Relaxed structures from a DFT study of W at the coincidence interface of Mo(110) with O-terminated α-quartz SiO2(0001)

They can include metastable forms and reference structures, such as a clean host or a free molecule. Learned potentials proposed many of the starting structures, and made any amorphous part.

A periodic cell (Mo100O72Si30W), relaxed in r2SCAN with the first 35 atoms held:
203
Lattice="-5.4572 7.7176 0 -11.8239 -5.1451 0 0.0711 -0.8247 23.7967" pbc="T T T"
Mo -11.497 -1.322 0.016
Mo -6.066 6.372 0.036
Mo -10.755 -3.882 0.142
Mo -14.227 -1.244 0.085
Mo -3.311 -1.147 0.101
Mo -9.755 1.146 0.109
Mo -10.728 4.047 0.104
Mo -8.928 -1.288 0.152
Mo -15.163 1.236 0.177
Mo -4.249 1.394 0.173
Mo -5.194 3.97 0.153
Si -12.531 -2.792 21.05
Si -7.523 -2.19 21.165
Si -2.848 -1.933 21.163
Si -14.877 1.474 21.179
Si -10.098 1.715 21.177
Si -5.642 1.717 21.191
O -11.284 -2.181 21.86
O -13.486 1.748 22.001
O -7.02 1.66 22.048
O -8.462 -3.113 22.134
O -4.182 -2.129 22.053
O -1.855 1.932 22.136
O -6.837 -1.115 22.19
O -10.925 0.724 22.181
O -9.459 2.805 22.216
O -1.784 -1.354 22.317
O -4.506 1.902 22.337
O -16.039 1.476 22.351
Mo -13.236 3.101 23.634
Mo -7.103 0.399 23.694
Mo -1.542 0.508 23.728
Mo -12.432 0.595 23.664
Mo -7.851 2.904 23.659
Mo -5.852 -2.061 23.792
Mo -11.585 2.619 2.143
Mo -11.58 -5.105 2.209
Mo -9.723 -2.567 2.227
Mo -13.321 0.014 2.231
Mo -10.666 0.044 2.244
Mo -7.889 -0.006 2.249
Mo -5.202 0.037 2.209
Mo -14.247 2.586 2.201
Mo -8.794 2.591 2.157
Mo -6.119 2.616 2.205
Mo -3.338 2.594 2.226
Mo -9.714 5.157 2.215
Mo -7.017 5.182 2.21
Mo -12.468 -2.543 2.257
Mo -7.019 -2.512 2.252
Mo -2.426 0.029 2.283
Mo -4.251 5.175 2.264
Mo -9.74 1.319 4.44
Mo -10.621 3.876 4.437
Mo -7.913 3.88 4.448
Mo -10.628 -3.839 4.473
Mo -14.266 -1.255 4.483
Mo -11.541 -1.279 4.482
Mo -6.079 -1.274 4.451
Mo -3.365 -1.256 4.463
Mo -8.832 -1.244 4.464
Mo -15.181 1.316 4.461
Mo -12.446 1.316 4.463
Mo -7.005 1.312 4.451
Mo -4.27 1.311 4.473
Mo -1.541 1.314 4.466
Mo -13.353 3.882 4.454
Mo -5.182 3.874 4.465
Mo -6.084 6.443 4.476
Mo -11.543 -5.102 6.686
Mo -9.722 -2.553 6.698
Mo -6.998 -2.552 6.672
Mo -12.448 -2.545 6.699
Mo -13.359 0.009 6.686
Mo -10.642 0.027 6.699
Mo -7.907 0.017 6.671
Mo -5.177 0.031 6.679
Mo -2.435 0.025 6.697
Mo -14.276 2.596 6.689
Mo -11.548 2.595 6.689
Mo -8.817 2.603 6.681
Mo -6.089 2.603 6.681
Mo -3.355 2.596 6.697
Mo -9.725 5.161 6.685
Mo -6.994 5.173 6.685
Mo -4.26 5.165 6.695
W -10.616 -3.811 8.93
Mo -14.284 -1.279 8.941
Mo -6.074 -1.289 8.902
Mo -3.366 -1.264 8.914
Mo -8.859 -1.238 8.915
Mo -15.179 1.311 8.902
Mo -12.454 1.308 8.883
Mo -9.716 1.309 8.923
Mo -7.014 1.331 8.895
Mo -4.222 1.279 8.9
Mo -10.621 3.869 8.943
Mo -7.924 3.895 8.945
Mo -5.171 3.899 8.936
Mo -6.08 6.461 8.878
Mo -11.564 -1.264 9.018
Mo -1.517 1.322 9.004
Mo -13.364 3.873 8.95
Mo -5.206 0.027 10.947
Mo -7.008 5.319 10.944
Mo -11.49 -5.127 11.035
Mo -7.879 0 10.963
Mo -5.971 2.439 11.046
Mo -11.534 2.462 10.952
Mo -7.117 -2.401 11.098
Mo -13.417 0.074 11.052
Mo -14.241 2.587 11.142
Mo -4.292 5.193 11.128
Mo -9.574 -2.488 11.226
Mo -10.808 -0.018 11.21
Mo -2.266 0.067 11.169
Mo -3.533 2.537 11.211
Mo -8.799 2.766 11.257
Mo -9.772 4.97 11.263
O -10.2 -4.12 12.518
O -14.701 -0.962 12.503
O -4.118 -0.845 12.501
O -8.93 0.815 12.569
O -12.726 2.719 12.698
O -7.192 2.858 12.711
O -5.805 5.073 12.676
O -5.894 -2.807 12.793
O -0.639 0.117 12.848
O -2.968 1.367 12.826
O -10.168 -1.37 12.874
O -12.438 -0.003 12.866
Si -13.577 -0.765 13.727
Si -9.306 -0.278 13.734
Si -3.686 0.194 13.694
Si -11.947 3.707 13.726
Si -6.463 3.97 13.658
Si -11.171 -4.709 13.766
O -13.042 -2.156 14.295
O -15.752 1.769 14.3
O -8.008 -0.912 14.465
O -10.754 2.95 14.525
O -5.291 3.243 14.495
O -4.937 0.668 14.593
O -2.644 -0.528 14.682
O -7.509 4.62 14.689
O -7.555 -3.462 14.816
O -10.202 0.404 14.882
O -14.193 -0.064 15.038
O -11.495 -3.922 15.138
Si -5.393 1.952 15.457
Si -7.802 -2.066 15.589
Si -15.219 1.03 15.626
Si -10.529 1.79 15.634
Si -8.061 5.845 15.566
Si -12.505 -2.776 15.676
O -4.076 -2.296 16.044
O -6.893 1.72 15.977
O -4.658 5.522 16.394
O -9.118 -2.184 16.488
O -11.861 1.57 16.488
O -11.683 -1.748 16.612
O -6.56 -1.744 16.55
O -1.898 1.826 16.589
O -14.422 1.953 16.691
O -9.339 2.178 16.651
O -4.473 2.239 16.73
O -7.151 6.168 16.851
Si -5.124 -1.982 17.222
Si -7.87 1.9 17.246
Si -10.338 -1.906 17.495
Si -13.046 1.824 17.537
Si -5.692 6.06 17.517
Si -3.103 2.327 17.551
O -4.711 -0.615 17.965
O -11.556 -5.383 18.052
O -14.738 -1.308 18.08
O -7.789 0.553 18.144
O -7.456 3.158 18.17
O -10.553 4.506 18.27
O -10.109 -0.556 18.358
O -12.792 3.199 18.355
O -10.426 -3.124 18.53
O -13.087 0.608 18.595
O -3.244 1.378 18.841
O -5.785 5.081 18.784
Si -10.954 -4.463 19.223
Si -8.781 -0.167 19.205
Si -13.916 -0.592 19.276
Si -4.086 0.077 19.272
Si -11.529 3.669 19.255
Si -6.688 3.897 19.381
O -8.202 -1.513 19.867
O -10.86 2.364 19.913
O -12.976 -1.695 19.953
O -3.007 -0.874 19.981
O -15.19 2.574 20.04
O -5.657 2.939 20.15
O -12.139 -4.15 20.266
O -5.29 0.41 20.303
O -14.864 0.032 20.434
O -8.986 0.828 20.437
O -6.404 -3.131 20.517
O -7.751 4.435 20.474

A slab (Mo100O72Si30W, net moment 3.5 μB), relaxed in r2SCAN with the first 35 atoms held:
203
Lattice="-5.4572 7.7176 0 -11.8239 -5.1451 0 0 0 35.64" pbc="T T F"
Si -12.531 -2.792 15.338
Si -7.523 -2.19 15.453
Si -14.877 1.474 15.468
Si -10.098 1.715 15.466
Si -5.642 1.717 15.479
Si -8.305 5.784 15.452
O -11.284 -2.181 16.149
O -13.486 1.748 16.289
O -7.02 1.66 16.337
O -9.639 5.588 16.342
O -8.462 -3.113 16.423
O -1.855 1.932 16.425
O -6.837 -1.115 16.478
O -10.925 0.724 16.47
O -9.459 2.805 16.505
O -16.039 1.476 16.639
O -4.506 1.902 16.625
O -7.241 6.363 16.605
Mo -7.851 2.904 17.947
Mo -13.236 3.101 17.922
Mo -7.103 0.399 17.982
Mo -1.542 0.508 18.017
Mo -12.432 0.595 17.952
Mo -11.426 -2.147 18.101
Mo -5.852 -2.061 18.081
Mo -5.995 5.548 18.121
Mo -8.857 -2.112 18.238
Mo -9.684 0.322 18.194
Mo -16.141 3.01 18.227
Mo -5.123 3.145 18.238
Mo -2.332 3.076 18.17
Mo -10.656 3.222 18.189
Mo -8.697 5.745 18.187
Mo -15.092 0.411 18.263
Mo -4.177 0.569 18.258
O -3.886 0.284 6.49
O -6.861 4.26 6.543
O -13.827 -0.553 6.609
O -9.391 -0.783 6.689
O -11.234 -4.005 6.813
O -12.02 2.919 6.925
O -3.335 3.763 7.006
O -8.005 1.275 7.314
O -9.923 -3.287 7.415
O -9.959 5.659 7.542
O -5.912 -2.204 7.77
Si -3.975 -0.5 7.882
Si -8.973 0.088 7.99
O -8.261 2.531 7.992
Si -6.904 3.515 7.964
Si -13.983 -1.16 8.094
Si -11.825 3.932 8.133
Si -10.669 -4.453 8.261
O -5.565 2.69 8.344
O -15.461 1.844 8.548
O -13.083 -2.359 8.65
O -2.563 -0.825 8.64
O -10.207 0.739 8.814
O -4.871 0.25 9.014
O -13.186 4.334 8.969
O -8.114 -0.749 9.073
O -10.797 3.301 9.224
O -7.203 4.45 9.262
O -14.233 -0.262 9.405
O -11.473 -4.1 9.623
Si -5.306 1.69 9.576
Si -7.911 5.78 9.808
Si -7.826 -2.08 9.921
Si -15.125 0.99 9.876
Si -10.45 1.889 9.911
Si -12.438 -2.868 10.034
O -9.355 5.405 10.41
O -6.638 1.543 10.457
O -4.189 2.333 10.561
O -4.632 5.591 10.605
O -6.485 -1.938 10.797
O -11.574 -1.733 10.806
O -11.696 1.451 10.848
O -14.293 1.87 10.944
O -9.183 2.037 10.903
O -9.025 -2.301 10.972
O -1.72 1.794 11.104
O -7.072 6.388 11.054
Si -5.056 -2.098 11.48
Si -7.753 1.778 11.565
Si -3.104 2.328 11.737
Si -5.654 6.101 11.74
Si -10.323 -1.904 11.811
Si -12.939 1.744 11.807
O -4.794 -0.743 12.315
O -16.898 2.283 12.415
O -2.979 3.818 12.371
O -7.73 0.447 12.496
O -7.443 3.04 12.532
O -10.476 4.387 12.545
O -12.765 3.136 12.632
O -10.127 -0.535 12.662
O -10.543 -3.061 12.904
O -13.062 0.549 12.895
O -3.479 1.388 12.994
O -5.821 5.045 12.952
Si -13.954 -0.615 13.542
Si -8.8 -0.183 13.512
Si -4.159 0.045 13.538
Si -11.522 3.65 13.52
Si -10.945 -4.451 13.559
Si -6.674 3.887 13.647
O -8.306 -1.534 14.228
O -13.037 -1.719 14.263
O -3.034 -0.809 14.323
O -10.914 2.356 14.259
O -15.162 2.643 14.403
O -5.639 2.99 14.503
O -12.146 -4.182 14.613
O -5.335 0.403 14.608
O -14.885 0.048 14.709
O -8.981 0.844 14.734
O -7.734 4.464 14.744
O -11.862 4.626 14.753
Mo -11.514 1.796 20.225
Mo -8.725 1.765 20.245
Mo -12.398 -3.367 20.34
Mo -9.656 -3.39 20.313
Mo -13.249 -0.811 20.318
Mo -10.595 -0.781 20.33
Mo -7.818 -0.83 20.332
Mo -5.132 -0.786 20.291
Mo -14.177 1.759 20.282
Mo -6.05 1.795 20.289
Mo -3.264 1.77 20.311
Mo -9.64 4.336 20.303
Mo -12.406 4.378 20.337
Mo -6.947 4.356 20.296
Mo -4.183 4.353 20.349
Mo -5.144 6.934 20.295
Mo -2.355 -0.797 20.371
Mo -8.76 -2.07 22.546
Mo -6.012 -2.095 22.533
Mo -15.112 0.493 22.544
Mo -12.375 0.493 22.549
Mo -9.67 0.498 22.515
Mo -6.933 0.483 22.537
Mo -5.111 3.048 22.549
Mo -13.287 3.06 22.535
Mo -10.553 3.055 22.523
Mo -7.841 3.055 22.536
Mo -8.756 5.638 22.541
Mo -11.47 -2.101 22.568
Mo -4.206 0.489 22.554
Mo -1.474 0.487 22.556
Mo -16.018 3.053 22.554
Mo -2.374 3.069 22.561
Mo -6.017 5.621 22.566
Mo -12.381 -3.368 24.794
Mo -9.651 -3.38 24.785
Mo -13.297 -0.8 24.773
Mo -10.564 -0.802 24.789
Mo -7.841 -0.796 24.756
Mo -5.106 -0.798 24.77
Mo -2.377 -0.791 24.794
Mo -14.205 1.772 24.778
Mo -11.473 1.769 24.761
Mo -8.747 1.774 24.758
Mo -6.02 1.78 24.762
Mo -3.289 1.776 24.783
Mo -12.386 4.343 24.751
Mo -9.656 4.344 24.762
Mo -4.194 4.345 24.787
Mo -6.932 4.353 24.761
Mo -5.104 6.924 24.782
Mo -11.486 -2.085 27.034
Mo -8.74 -2.1 27.014
Mo -6.021 -2.08 27.001
Mo -15.112 0.487 26.992
Mo -12.392 0.491 27.007
Mo -9.667 0.477 27.02
Mo -6.927 0.486 27.005
W -4.206 0.501 27.012
Mo -1.461 0.492 27.038
Mo -7.836 3.049 27.01
Mo -2.36 3.045 27.047
Mo -16.041 3.075 27.04
Mo -13.287 3.051 27.001
Mo -10.57 3.072 27.008
Mo -5.114 3.073 26.999
Mo -8.737 5.639 27.024
Mo -6.011 5.631 27.013
Mo -9.583 -3.339 29.094
Mo -10.544 -0.769 29.087
Mo -7.798 -0.764 29.131
Mo -5.152 -0.832 29.14
Mo -2.408 -0.819 29.084
Mo -13.317 -0.698 29.108
Mo -14.168 1.759 29.134
Mo -11.47 1.818 29.134
Mo -8.75 1.773 29.137
Mo -5.998 1.77 29.137
Mo -3.357 1.759 29.114
Mo -12.399 4.349 29.139
Mo -9.653 4.35 29.134
Mo -6.93 4.3 29.142
Mo -4.232 4.365 29.138
Mo -5.085 6.822 29.107

A slab (Mo100O72Si30W, net moment 3.5 μB), relaxed in r2SCAN with the first 35 atoms held:
203
Lattice="-5.4572 7.7176 0 -11.8239 -5.1451 0 0 0 35.64" pbc="T T F"
Si -12.531 -2.792 15.338
Si -7.523 -2.19 15.453
Si -14.877 1.474 15.468
Si -10.098 1.715 15.466
Si -5.642 1.717 15.479
Si -8.305 5.784 15.452
O -11.284 -2.181 16.149
O -13.486 1.748 16.289
O -7.02 1.66 16.337
O -9.639 5.588 16.342
O -8.462 -3.113 16.423
O -1.855 1.932 16.425
O -6.837 -1.115 16.478
O -10.925 0.724 16.47
O -9.459 2.805 16.505
O -16.039 1.476 16.639
O -4.506 1.902 16.625
O -7.241 6.363 16.605
Mo -7.851 2.904 17.947
Mo -13.236 3.101 17.922
Mo -7.103 0.399 17.982
Mo -1.542 0.508 18.017
Mo -12.432 0.595 17.952
Mo -11.426 -2.147 18.101
Mo -5.852 -2.061 18.081
Mo -5.995 5.548 18.121
Mo -8.857 -2.112 18.238
Mo -9.684 0.322 18.194
Mo -16.141 3.01 18.227
Mo -5.123 3.145 18.238
Mo -2.332 3.076 18.17
Mo -10.656 3.222 18.189
Mo -8.697 5.745 18.187
Mo -15.092 0.411 18.263
Mo -4.177 0.569 18.258
O -3.885 0.284 6.49
O -6.861 4.26 6.543
O -13.827 -0.553 6.609
O -9.391 -0.783 6.69
O -11.234 -4.005 6.813
O -12.02 2.92 6.925
O -3.335 3.763 7.006
O -8.005 1.275 7.315
O -9.923 -3.287 7.415
O -9.959 5.659 7.541
O -5.911 -2.204 7.77
Si -3.975 -0.5 7.882
Si -8.972 0.088 7.99
O -8.261 2.531 7.992
Si -6.903 3.516 7.964
Si -13.983 -1.16 8.094
Si -11.825 3.932 8.133
Si -10.669 -4.453 8.261
O -5.565 2.69 8.344
O -15.461 1.844 8.548
O -13.083 -2.359 8.65
O -2.563 -0.825 8.64
O -10.207 0.739 8.814
O -4.871 0.251 9.014
O -13.186 4.335 8.969
O -8.114 -0.749 9.073
O -10.797 3.301 9.224
O -7.203 4.45 9.262
O -14.233 -0.262 9.405
O -11.473 -4.1 9.623
Si -5.306 1.69 9.576
Si -7.911 5.78 9.809
Si -7.826 -2.08 9.921
Si -15.125 0.99 9.876
Si -10.45 1.889 9.911
Si -12.438 -2.867 10.034
O -9.355 5.405 10.41
O -6.639 1.544 10.456
O -4.189 2.333 10.561
O -4.632 5.591 10.606
O -6.485 -1.938 10.798
O -11.574 -1.733 10.806
O -11.696 1.451 10.848
O -14.293 1.87 10.944
O -9.183 2.037 10.903
O -9.025 -2.301 10.972
O -1.72 1.794 11.103
O -7.072 6.388 11.055
Si -5.056 -2.098 11.48
Si -7.753 1.778 11.565
Si -3.104 2.328 11.737
Si -5.654 6.102 11.741
Si -10.323 -1.904 11.811
Si -12.939 1.744 11.807
O -4.794 -0.743 12.315
O -16.898 2.284 12.415
O -2.979 3.818 12.371
O -7.729 0.448 12.496
O -7.443 3.04 12.532
O -10.475 4.387 12.546
O -12.765 3.136 12.632
O -10.127 -0.534 12.662
O -10.543 -3.06 12.905
O -13.062 0.549 12.895
O -3.479 1.388 12.994
O -5.821 5.045 12.952
Si -13.954 -0.615 13.542
Si -8.8 -0.183 13.512
Si -4.159 0.045 13.538
Si -11.521 3.65 13.52
Si -10.945 -4.451 13.56
Si -6.674 3.887 13.647
O -8.306 -1.534 14.228
O -13.037 -1.719 14.264
O -3.034 -0.809 14.323
O -10.914 2.356 14.259
O -15.162 2.643 14.403
O -5.639 2.99 14.503
O -12.146 -4.182 14.613
O -5.335 0.403 14.608
O -14.885 0.048 14.709
O -8.981 0.843 14.734
O -7.734 4.464 14.744
O -11.862 4.626 14.753
Mo -11.515 1.796 20.226
Mo -8.725 1.765 20.245
Mo -12.398 -3.367 20.34
Mo -9.656 -3.39 20.313
Mo -13.25 -0.811 20.318
Mo -10.595 -0.781 20.33
Mo -7.818 -0.83 20.333
Mo -5.132 -0.786 20.291
Mo -14.177 1.759 20.282
Mo -6.05 1.795 20.289
Mo -3.265 1.77 20.311
Mo -9.641 4.336 20.302
Mo -12.406 4.379 20.337
Mo -6.946 4.356 20.296
Mo -4.183 4.353 20.349
Mo -5.144 6.934 20.295
Mo -2.355 -0.796 20.371
Mo -8.76 -2.07 22.546
Mo -6.011 -2.094 22.535
Mo -15.112 0.493 22.544
Mo -12.376 0.492 22.549
Mo -9.671 0.498 22.515
Mo -6.933 0.483 22.537
Mo -5.111 3.048 22.55
Mo -13.286 3.06 22.535
Mo -10.554 3.054 22.522
Mo -7.842 3.055 22.535
Mo -8.756 5.638 22.54
Mo -11.469 -2.101 22.569
Mo -4.206 0.489 22.555
Mo -1.473 0.488 22.555
Mo -16.018 3.053 22.554
Mo -2.374 3.068 22.562
Mo -6.017 5.62 22.565
Mo -12.382 -3.369 24.795
Mo -9.651 -3.379 24.785
Mo -13.297 -0.801 24.773
Mo -10.563 -0.802 24.788
Mo -7.84 -0.796 24.757
Mo -5.105 -0.798 24.77
Mo -2.377 -0.79 24.79
Mo -14.205 1.772 24.779
Mo -11.473 1.769 24.761
Mo -8.748 1.773 24.757
Mo -6.02 1.78 24.762
Mo -3.289 1.776 24.785
Mo -12.388 4.343 24.75
Mo -9.657 4.345 24.761
Mo -4.194 4.344 24.788
Mo -6.932 4.354 24.762
Mo -5.103 6.924 24.781
Mo -11.486 -2.087 27.034
Mo -8.74 -2.1 27.014
Mo -6.023 -2.082 26.999
Mo -15.111 0.486 26.991
Mo -12.39 0.492 27.007
Mo -9.667 0.476 27.021
Mo -6.927 0.487 27.005
Mo -4.207 0.505 27.016
Mo -1.462 0.488 27.042
Mo -7.836 3.048 27.009
Mo -2.359 3.047 27.045
Mo -16.042 3.075 27.041
Mo -13.287 3.05 27
Mo -10.569 3.074 27.009
Mo -5.114 3.072 26.999
W -8.737 5.642 27.019
Mo -6.01 5.631 27.011
Mo -9.582 -3.34 29.095
Mo -10.544 -0.768 29.086
Mo -7.796 -0.764 29.133
Mo -5.148 -0.833 29.13
Mo -2.396 -0.814 29.099
Mo -13.319 -0.701 29.108
Mo -14.166 1.759 29.134
Mo -11.471 1.817 29.134
Mo -8.749 1.77 29.136
Mo -6.003 1.772 29.142
Mo -3.362 1.753 29.101
Mo -12.4 4.35 29.14
Mo -6.932 4.305 29.135
Mo -9.655 4.352 29.141
Mo -4.234 4.365 29.138
Mo -5.082 6.823 29.108

A slab (Mo100O72Si30W, net moment 3.5 μB), relaxed in r2SCAN with the first 35 atoms held:
203
Lattice="-5.4572 7.7176 0 -11.8239 -5.1451 0 0 0 35.64" pbc="T T F"
Si -12.531 -2.792 15.338
Si -7.523 -2.19 15.453
Si -14.877 1.474 15.468
Si -10.098 1.715 15.466
Si -5.642 1.717 15.479
Si -8.305 5.784 15.452
O -11.284 -2.181 16.149
O -13.486 1.748 16.289
O -7.02 1.66 16.337
O -9.639 5.588 16.342
O -8.462 -3.113 16.423
O -1.855 1.932 16.425
O -6.837 -1.115 16.478
O -10.925 0.724 16.47
O -9.459 2.805 16.505
O -16.039 1.476 16.639
O -4.506 1.902 16.625
O -7.241 6.363 16.605
Mo -7.851 2.904 17.947
Mo -13.236 3.101 17.922
Mo -7.103 0.399 17.982
Mo -1.542 0.508 18.017
Mo -12.432 0.595 17.952
Mo -11.426 -2.147 18.101
Mo -5.852 -2.061 18.081
Mo -5.995 5.548 18.121
Mo -8.857 -2.112 18.238
Mo -9.684 0.322 18.194
Mo -16.141 3.01 18.227
Mo -5.123 3.145 18.238
Mo -2.332 3.076 18.17
Mo -10.656 3.222 18.189
Mo -8.697 5.745 18.187
Mo -15.092 0.411 18.263
Mo -4.177 0.569 18.258
O -3.886 0.283 6.489
O -6.86 4.26 6.543
O -13.826 -0.552 6.609
O -9.391 -0.783 6.69
O -11.234 -4.005 6.813
O -12.021 2.918 6.926
O -3.335 3.763 7.005
O -8.005 1.275 7.315
O -9.923 -3.288 7.414
O -9.959 5.658 7.542
O -5.912 -2.205 7.769
Si -3.976 -0.5 7.882
Si -8.972 0.088 7.99
O -8.261 2.531 7.991
Si -6.903 3.516 7.964
Si -13.982 -1.16 8.093
Si -11.826 3.932 8.133
Si -10.669 -4.453 8.26
O -5.565 2.69 8.344
O -15.462 1.844 8.548
O -13.082 -2.359 8.649
O -2.564 -0.825 8.64
O -10.207 0.74 8.814
O -4.872 0.25 9.014
O -13.186 4.334 8.969
O -8.114 -0.749 9.073
O -10.797 3.301 9.224
O -7.203 4.451 9.262
O -14.233 -0.262 9.405
O -11.473 -4.1 9.622
Si -5.306 1.69 9.576
Si -7.911 5.78 9.808
Si -7.826 -2.08 9.921
Si -15.125 0.99 9.875
Si -10.45 1.889 9.911
Si -12.438 -2.867 10.034
O -9.355 5.405 10.41
O -6.639 1.544 10.456
O -4.189 2.333 10.561
O -4.632 5.591 10.605
O -6.485 -1.938 10.797
O -11.574 -1.732 10.806
O -11.696 1.452 10.848
O -14.293 1.87 10.944
O -9.183 2.038 10.903
O -9.024 -2.301 10.972
O -1.72 1.795 11.103
O -7.072 6.388 11.054
Si -5.056 -2.099 11.48
Si -7.754 1.778 11.565
Si -3.104 2.328 11.737
Si -5.654 6.101 11.74
Si -10.323 -1.903 11.811
Si -12.939 1.744 11.807
O -4.794 -0.743 12.316
O -16.898 2.283 12.415
O -2.98 3.818 12.371
O -7.729 0.447 12.496
O -7.443 3.039 12.532
O -10.476 4.386 12.545
O -12.766 3.136 12.632
O -10.128 -0.534 12.662
O -10.544 -3.061 12.904
O -13.063 0.549 12.895
O -3.479 1.387 12.993
O -5.822 5.045 12.952
Si -13.954 -0.615 13.542
Si -8.8 -0.183 13.512
Si -4.159 0.045 13.538
Si -11.522 3.649 13.52
Si -10.945 -4.451 13.56
Si -6.674 3.886 13.647
O -8.307 -1.534 14.228
O -13.037 -1.719 14.263
O -3.034 -0.809 14.323
O -10.915 2.356 14.259
O -15.162 2.643 14.403
O -5.639 2.991 14.503
O -12.146 -4.183 14.613
O -5.335 0.403 14.608
O -14.885 0.047 14.709
O -8.981 0.844 14.734
O -7.734 4.464 14.744
O -11.862 4.626 14.753
Mo -11.515 1.795 20.225
Mo -8.726 1.765 20.245
Mo -12.398 -3.367 20.34
Mo -9.656 -3.391 20.313
Mo -13.25 -0.812 20.318
Mo -10.596 -0.781 20.33
Mo -7.819 -0.831 20.333
Mo -5.132 -0.786 20.291
Mo -14.177 1.759 20.282
Mo -6.05 1.795 20.289
Mo -3.264 1.77 20.311
Mo -9.641 4.336 20.303
Mo -12.406 4.379 20.337
Mo -6.947 4.356 20.296
Mo -4.183 4.353 20.349
Mo -5.145 6.934 20.295
Mo -2.355 -0.797 20.371
Mo -8.76 -2.071 22.546
Mo -6.011 -2.094 22.535
Mo -15.112 0.492 22.543
Mo -12.376 0.492 22.548
Mo -9.671 0.498 22.515
Mo -6.934 0.482 22.537
Mo -5.112 3.046 22.548
Mo -13.286 3.061 22.534
Mo -10.553 3.055 22.523
Mo -7.842 3.055 22.535
Mo -8.756 5.637 22.541
Mo -11.47 -2.101 22.569
Mo -4.206 0.488 22.555
Mo -1.473 0.487 22.556
Mo -16.018 3.053 22.554
Mo -2.374 3.068 22.562
Mo -6.016 5.62 22.565
Mo -12.382 -3.37 24.795
Mo -9.651 -3.379 24.784
Mo -13.298 -0.802 24.774
Mo -10.564 -0.803 24.788
Mo -7.841 -0.796 24.757
Mo -5.105 -0.798 24.77
Mo -2.378 -0.792 24.794
Mo -14.205 1.772 24.777
Mo -11.473 1.769 24.76
Mo -8.748 1.774 24.758
Mo -6.021 1.779 24.762
Mo -3.289 1.773 24.785
Mo -12.387 4.343 24.751
Mo -9.657 4.345 24.762
Mo -4.195 4.343 24.787
Mo -6.933 4.352 24.761
Mo -5.104 6.923 24.783
Mo -11.484 -2.086 27.035
Mo -8.74 -2.099 27.014
Mo -6.022 -2.082 27
W -15.112 0.486 26.992
Mo -12.39 0.492 27.007
Mo -9.666 0.477 27.02
Mo -6.926 0.487 27.004
Mo -4.207 0.502 27.016
Mo -1.462 0.489 27.04
Mo -13.289 3.049 27.002
Mo -7.836 3.049 27.009
Mo -2.359 3.044 27.044
Mo -16.041 3.076 27.041
Mo -10.57 3.072 27.007
Mo -5.114 3.072 27
Mo -8.738 5.642 27.024
Mo -6.013 5.629 27.011
Mo -9.583 -3.339 29.097
Mo -10.545 -0.769 29.087
Mo -7.797 -0.766 29.13
Mo -5.153 -0.833 29.133
Mo -2.403 -0.822 29.087
Mo -13.322 -0.701 29.107
Mo -3.363 1.749 29.102
Mo -14.167 1.762 29.141
Mo -11.47 1.817 29.135
Mo -8.75 1.771 29.135
Mo -6.005 1.77 29.138
Mo -12.399 4.349 29.139
Mo -6.932 4.302 29.139
Mo -9.655 4.351 29.133
Mo -4.234 4.361 29.143
Mo -5.08 6.822 29.106
